Relaxed crystal structures

FeGeO3 (P1), relaxed in r2SCAN+U:
{"group": "P1", "cell": {"a": 4.969, "b": 4.977, "c": 5.486, "alpha": 115.84, "beta": 90.29, "gamma": 119.86}, "sites": [["Fe", "1a", 0, 0, 0], ["Fe", "1a", 0.2909, 0.5629, 0.8478], ["Ge", "1a", 0.4955, 0.9722, 0.4569], ["Ge", "1a", 0.8057, 0.5939, 0.3895], ["O", "1a", 0.0951, 0.7732, 0.2007], ["O", "1a", 0.212, 0.7933, 0.6525], ["O", "1a", 0.4399, 0.5146, 0.1952], ["O", "1a", 0.6036, 0.4412, 0.6453], ["O", "1a", 0.7063, 0.1263, 0.2001], ["O", "1a", 0.8624, 0.048, 0.6428]]}

CaFeO2 (I41/amd), relaxed in r2SCAN+U:
{"group": "I4_1/amd", "origin": 2, "cell": {"a": 6.64, "c": 8.723}, "sites": [["Ca", "8c", 0, 0, 0], ["Fe", "8d", 0, 0, 0.5], ["O", "16h", 0, 0.0008, 0.7341]]}

CaMgO2 (Fd-3m), relaxed in r2SCAN+U:
{"group": "Fd-3m", "origin": 2, "cell": {"a": 9.026}, "sites": [["Ca", "16c", 0, 0, 0], ["Mg", "16d", 0.5, 0.5, 0.5], ["O", "32e", 0.2581, 0.2581, 0.2581]]}
